Relaxed point defects in UIrPtAlSi (P4/nmm)

Each is one defect in a periodic cell, named by the atoms that it adds and removes. Nearby atoms may have rearranged, and its site needn't be the most stable one. Unless it was free, the lattice is the bulk crystal's, which may come from another functional.

One interstitial H atom (Al4HIr4Pt4Si4U4, net moment 0.1 μB), relaxed in r2SCAN with the lattice free:
21
Lattice="4.128 0 0 0 8.2774 0.012 0 0.0149 10.351" pbc="T T T"
Ir 3.091 5.177 0.008
Ir 1.027 7.248 0.015
Si 3.091 3.102 1.284
Si 3.091 7.244 1.3
U 1.027 0.986 2.491
U 1.027 5.151 2.495
Pt 3.091 3.124 3.679
Pt 3.091 7.259 3.698
Al 1.027 3.072 5.069
Al 3.091 1.056 5.178
Al 3.091 5.185 5.176
Al 1.027 7.235 5.198
Pt 1.027 1.014 6.65
Pt 1.027 5.179 6.671
H 1.027 3.409 6.861
U 3.091 7.257 7.824
U 3.091 3.084 7.92
Si 1.027 1.027 9.046
Si 1.027 5.221 9.079
Ir 3.091 1.056 10.34
Ir 1.027 3.118 10.325
